Relaxed structures from a DFT study of CF4 adsorbed on bare α-Al2O3(0001)

They can include metastable forms and reference structures, such as a clean host or a free molecule. Learned potentials proposed many of the starting structures, and made any amorphous part.

A slab (Al56CF4O84), relaxed in r2SCAN+rVV10 with the first 35 atoms held:
145
Lattice="12.5758 0 0 -6.2879 10.891 0 0 0 24" pbc="T T F"
Al 0.001 0 5
Al 8.085 1.556 5
Al 3.594 3.112 5
Al -0.897 4.668 5
Al 7.187 6.224 5
Al 2.696 7.78 5
Al -1.796 9.335 5
O 11.002 0.59 5.137
O 1.299 1.069 5.137
O 3.871 1.453 5.137
O 6.511 2.146 5.137
O 9.383 2.625 5.137
O -0.621 3.009 5.137
O 2.019 3.702 5.137
O 4.892 4.181 5.137
O 7.464 4.565 5.137
O -2.472 5.258 5.137
O 0.401 5.737 5.137
O 2.972 6.121 5.137
O 5.612 6.814 5.137
O -4.091 7.293 5.137
O -1.519 7.677 5.137
O 1.121 8.369 5.137
O 3.994 8.848 5.137
O 6.565 9.233 5.137
O -3.37 9.925 5.137
O -0.498 10.404 5.137
O 2.074 10.789 5.137
Al 5.391 1.038 6.002
Al 0.899 2.594 6.002
Al 8.984 4.149 6.002
Al 4.492 5.705 6.002
Al 0.001 7.261 6.002
Al -4.49 8.817 6.002
Al 3.594 10.373 6.002
Al 2.695 0.52 6.284
Al 10.781 2.075 6.284
Al 6.289 3.631 6.283
Al 1.797 5.186 6.284
Al -2.694 6.742 6.283
Al 5.391 8.299 6.284
Al 0.899 9.854 6.283
O 4.277 0.062 7.282
O 6.792 0.561 7.282
O 9.594 0.934 7.282
O -0.215 1.618 7.279
O 2.301 2.116 7.279
O 5.102 2.491 7.282
O 7.869 3.174 7.282
O 10.382 3.673 7.278
O 0.612 4.047 7.279
O 3.382 4.732 7.278
O 5.895 5.229 7.281
O 8.695 5.602 7.281
O -1.113 6.285 7.281
O 1.404 6.785 7.282
O 4.205 7.158 7.282
O 6.972 7.84 7.282
O -3.088 8.339 7.282
O -0.287 8.713 7.282
O 2.48 9.397 7.282
O 4.996 9.896 7.282
O -4.777 10.266 7.278
Al 0.005 0.002 8.174
Al 8.085 1.556 8.176
Al 3.59 3.114 8.172
Al -0.898 4.664 8.173
Al 7.188 6.223 8.176
Al 2.697 7.781 8.177
Al -1.796 9.335 8.176
Al 5.389 1.039 8.579
Al 0.899 2.593 8.597
Al 8.984 4.149 8.581
Al 4.493 5.705 8.578
Al 0.001 7.259 8.579
Al -4.491 8.817 8.581
Al 3.596 10.374 8.581
O 8.375 0.104 9.478
O 11.175 0.478 9.479
O 1.113 0.964 9.464
O 3.883 1.66 9.476
O 6.681 2.032 9.48
O 9.198 2.534 9.48
O -0.62 3.221 9.463
O 2.204 3.595 9.461
O 4.709 4.094 9.483
O 7.476 4.771 9.478
O -2.302 5.144 9.478
O 0.217 5.645 9.476
O 2.988 6.325 9.483
O 5.783 6.699 9.48
O 8.301 7.2 9.478
O -1.505 7.883 9.479
O 1.293 8.254 9.48
O 3.808 8.757 9.478
O 6.579 9.437 9.479
O -3.199 9.811 9.479
O -0.683 10.314 9.479
Al 2.687 0.527 10.473
Al 10.792 2.078 10.475
Al 6.287 3.63 10.476
Al 1.793 5.174 10.471
Al -2.692 6.739 10.475
Al 5.392 8.302 10.476
Al 0.9 9.855 10.475
Al 0.005 0.011 10.755
Al 8.09 1.557 10.757
Al 3.582 3.109 10.751
Al -0.89 4.658 10.751
Al 7.189 6.224 10.758
Al 2.695 7.777 10.759
Al -1.799 9.338 10.757
O 6.967 0.449 11.62
O 9.609 1.142 11.622
O -0.389 1.533 11.619
O 2.457 2.008 11.607
O 5.106 2.698 11.621
O 7.685 3.08 11.622
O -2.013 3.559 11.626
O 0.628 4.235 11.605
O 3.189 4.631 11.632
O 6.069 5.114 11.622
O 8.708 5.808 11.622
O -1.295 6.185 11.619
O 1.576 6.665 11.623
O 4.216 7.366 11.621
O 6.787 7.748 11.621
O -2.915 8.226 11.621
O -0.277 8.921 11.62
O 2.296 9.303 11.621
O 5.173 9.787 11.62
O -4.768 10.479 11.626
O -2.2 10.863 11.621
Al 5.39 1.039 11.733
Al 8.986 4.148 11.74
Al 4.492 5.704 11.713
Al 0 7.26 11.73
Al -4.49 8.819 11.741
Al 3.596 10.373 11.744
Al 0.896 2.591 11.928
F 0.99 2.697 13.976
F 3.084 3.153 14.413
F 1.616 4.735 14.46
C 1.864 3.486 14.727
F 1.606 3.208 15.983

A slab (Al56CF4O84), relaxed in r2SCAN+rVV10 with the first 35 atoms held:
145
Lattice="12.5758 0 0 -6.2879 10.891 0 0 0 24" pbc="T T F"
Al 0.001 0 5
Al 8.085 1.556 5
Al 3.594 3.112 5
Al -0.897 4.668 5
Al 7.187 6.224 5
Al 2.696 7.78 5
Al -1.796 9.335 5
O 11.002 0.59 5.137
O 1.299 1.069 5.137
O 3.871 1.453 5.137
O 6.511 2.146 5.137
O 9.383 2.625 5.137
O -0.621 3.009 5.137
O 2.019 3.702 5.137
O 4.892 4.181 5.137
O 7.464 4.565 5.137
O -2.472 5.258 5.137
O 0.401 5.737 5.137
O 2.972 6.121 5.137
O 5.612 6.814 5.137
O -4.091 7.293 5.137
O -1.519 7.677 5.137
O 1.121 8.369 5.137
O 3.994 8.848 5.137
O 6.565 9.233 5.137
O -3.37 9.925 5.137
O -0.498 10.404 5.137
O 2.074 10.789 5.137
Al 5.391 1.038 6.002
Al 0.899 2.594 6.002
Al 8.984 4.149 6.002
Al 4.492 5.705 6.002
Al 0.001 7.261 6.002
Al -4.49 8.817 6.002
Al 3.594 10.373 6.002
Al 2.695 0.52 6.283
Al 10.781 2.075 6.283
Al 6.289 3.631 6.283
Al 1.797 5.186 6.284
Al -2.694 6.742 6.284
Al 5.391 8.298 6.283
Al 0.899 9.854 6.283
O 4.277 0.061 7.283
O 6.792 0.561 7.282
O 9.594 0.934 7.282
O -0.215 1.618 7.279
O 2.301 2.116 7.279
O 5.102 2.49 7.281
O 7.869 3.174 7.282
O 10.382 3.674 7.278
O 0.612 4.047 7.279
O 3.381 4.732 7.278
O 5.894 5.229 7.281
O 8.695 5.602 7.282
O -1.113 6.285 7.282
O 1.403 6.785 7.282
O 4.205 7.158 7.282
O 6.972 7.84 7.282
O -3.088 8.339 7.282
O -0.287 8.713 7.282
O 2.481 9.397 7.282
O 4.997 9.896 7.282
O -4.777 10.265 7.278
Al 0.005 0.003 8.173
Al 8.086 1.556 8.177
Al 3.591 3.115 8.174
Al -0.898 4.664 8.175
Al 7.186 6.223 8.177
Al 2.696 7.78 8.177
Al -1.795 9.334 8.177
Al 5.389 1.039 8.58
Al 0.899 2.594 8.597
Al 8.984 4.149 8.581
Al 4.492 5.705 8.581
Al 0.001 7.259 8.581
Al -4.491 8.816 8.579
Al 3.596 10.374 8.58
O 8.376 0.103 9.48
O 11.175 0.476 9.478
O 1.114 0.963 9.462
O 3.883 1.659 9.478
O 6.682 2.031 9.48
O 9.199 2.534 9.48
O -0.619 3.222 9.465
O 2.202 3.595 9.464
O 4.708 4.091 9.48
O 7.476 4.771 9.479
O -2.302 5.144 9.48
O 0.217 5.643 9.479
O 2.986 6.327 9.481
O 5.784 6.699 9.479
O 8.301 7.202 9.481
O -1.505 7.883 9.479
O 1.294 8.255 9.479
O 3.81 8.758 9.481
O 6.582 9.435 9.484
O -3.201 9.81 9.483
O -0.684 10.314 9.482
Al 2.687 0.528 10.472
Al 10.793 2.079 10.474
Al 6.285 3.63 10.476
Al 1.794 5.175 10.476
Al -2.691 6.739 10.476
Al 5.391 8.3 10.478
Al 0.9 9.853 10.476
Al 0.005 0.013 10.753
Al 8.09 1.557 10.759
Al 3.582 3.11 10.754
Al -0.89 4.659 10.755
Al 7.186 6.222 10.759
Al 2.694 7.776 10.758
Al -1.797 9.337 10.76
O 6.968 0.448 11.622
O 9.611 1.143 11.622
O -0.386 1.536 11.611
O 2.457 2.007 11.607
O 5.106 2.697 11.621
O 7.684 3.08 11.623
O -2.013 3.558 11.628
O 0.624 4.241 11.619
O 3.191 4.632 11.628
O 6.067 5.114 11.623
O 8.707 5.808 11.623
O -1.296 6.186 11.621
O 1.576 6.666 11.623
O 4.215 7.365 11.623
O 6.785 7.746 11.623
O -2.914 8.225 11.622
O -0.276 8.919 11.623
O 2.296 9.302 11.622
O 5.175 9.789 11.623
O -4.769 10.482 11.632
O -2.2 10.862 11.625
Al 5.391 1.038 11.729
Al 8.985 4.148 11.741
Al 4.49 5.704 11.738
Al 0.001 7.259 11.744
Al -4.491 8.818 11.714
Al 3.595 10.372 11.734
Al 0.899 2.598 11.926
F 0.968 2.519 13.971
F 0.456 0.449 14.448
F 2.52 1.076 14.511
C 1.285 1.407 14.753
F 1.131 1.789 15.998

A slab (Al56CF4O84), relaxed in r2SCAN+rVV10 with the first 35 atoms held:
145
Lattice="12.5758 0 0 -6.2879 10.891 0 0 0 24" pbc="T T F"
Al 0.001 0 5
Al 8.085 1.556 5
Al 3.594 3.112 5
Al -0.897 4.668 5
Al 7.187 6.224 5
Al 2.696 7.78 5
Al -1.796 9.335 5
O 11.002 0.59 5.137
O 1.299 1.069 5.137
O 3.871 1.453 5.137
O 6.511 2.146 5.137
O 9.383 2.625 5.137
O -0.621 3.009 5.137
O 2.019 3.702 5.137
O 4.892 4.181 5.137
O 7.464 4.565 5.137
O -2.472 5.258 5.137
O 0.401 5.737 5.137
O 2.972 6.121 5.137
O 5.612 6.814 5.137
O -4.091 7.293 5.137
O -1.519 7.677 5.137
O 1.121 8.369 5.137
O 3.994 8.848 5.137
O 6.565 9.233 5.137
O -3.37 9.925 5.137
O -0.498 10.404 5.137
O 2.074 10.789 5.137
Al 5.391 1.038 6.002
Al 0.899 2.594 6.002
Al 8.984 4.149 6.002
Al 4.492 5.705 6.002
Al 0.001 7.261 6.002
Al -4.49 8.817 6.002
Al 3.594 10.373 6.002
Al 2.695 0.52 6.284
Al 10.781 2.075 6.284
Al 6.289 3.631 6.284
Al 1.797 5.186 6.284
Al -2.694 6.742 6.284
Al 5.391 8.299 6.284
Al 0.899 9.854 6.284
O 4.277 0.062 7.282
O 6.792 0.561 7.282
O 9.593 0.934 7.282
O -0.215 1.618 7.28
O 2.301 2.116 7.279
O 5.102 2.491 7.282
O 7.869 3.174 7.283
O 10.382 3.673 7.278
O 0.612 4.047 7.28
O 3.381 4.732 7.279
O 5.895 5.229 7.282
O 8.695 5.602 7.282
O -1.113 6.285 7.282
O 1.403 6.785 7.283
O 4.205 7.158 7.283
O 6.972 7.84 7.282
O -3.087 8.339 7.283
O -0.287 8.713 7.283
O 2.48 9.397 7.283
O 4.996 9.896 7.282
O -4.777 10.265 7.279
Al 0.005 0.002 8.175
Al 8.085 1.556 8.177
Al 3.591 3.114 8.175
Al -0.898 4.663 8.174
Al 7.188 6.224 8.177
Al 2.697 7.78 8.178
Al -1.796 9.336 8.177
Al 5.388 1.039 8.582
Al 0.899 2.593 8.598
Al 8.984 4.149 8.581
Al 4.493 5.705 8.581
Al 0.001 7.259 8.578
Al -4.49 8.817 8.582
Al 3.596 10.374 8.582
O 8.375 0.104 9.48
O 11.175 0.477 9.479
O 1.114 0.964 9.465
O 3.882 1.66 9.479
O 6.683 2.032 9.48
O 9.199 2.535 9.483
O -0.619 3.222 9.464
O 2.203 3.594 9.464
O 4.709 4.092 9.482
O 7.477 4.771 9.48
O -2.303 5.143 9.481
O 0.217 5.646 9.479
O 2.987 6.326 9.482
O 5.785 6.699 9.481
O 8.301 7.2 9.48
O -1.504 7.881 9.483
O 1.291 8.253 9.483
O 3.808 8.757 9.48
O 6.579 9.437 9.48
O -3.198 9.811 9.481
O -0.683 10.313 9.479
Al 2.687 0.528 10.476
Al 10.793 2.077 10.476
Al 6.286 3.63 10.477
Al 1.796 5.174 10.473
Al -2.693 6.74 10.478
Al 5.393 8.302 10.477
Al 0.899 9.857 10.477
Al 0.006 0.011 10.755
Al 8.089 1.557 10.759
Al 3.582 3.109 10.756
Al -0.89 4.658 10.752
Al 7.188 6.224 10.76
Al 2.696 7.777 10.761
Al -1.799 9.34 10.759
O 6.967 0.45 11.623
O 9.61 1.143 11.624
O -0.387 1.534 11.616
O 2.459 2.007 11.616
O 5.107 2.698 11.622
O 7.684 3.08 11.623
O -2.011 3.559 11.63
O 0.627 4.237 11.61
O 3.191 4.633 11.63
O 6.069 5.114 11.623
O 8.708 5.809 11.624
O -1.294 6.184 11.623
O 1.576 6.665 11.625
O 4.217 7.365 11.624
O 6.787 7.748 11.624
O -2.914 8.226 11.624
O -0.277 8.924 11.622
O 2.296 9.303 11.623
O 5.173 9.787 11.621
O -4.768 10.479 11.627
O -2.2 10.864 11.623
Al 5.39 1.039 11.745
Al 8.986 4.148 11.734
Al 4.492 5.703 11.731
Al 0 7.263 11.714
Al -4.49 8.819 11.745
Al 3.596 10.373 11.744
Al 0.9 2.591 11.931
F 0.877 2.765 13.972
F -0.489 4.425 14.377
F 1.643 4.769 14.398
C 0.68 3.945 14.693
F 0.722 3.599 15.958
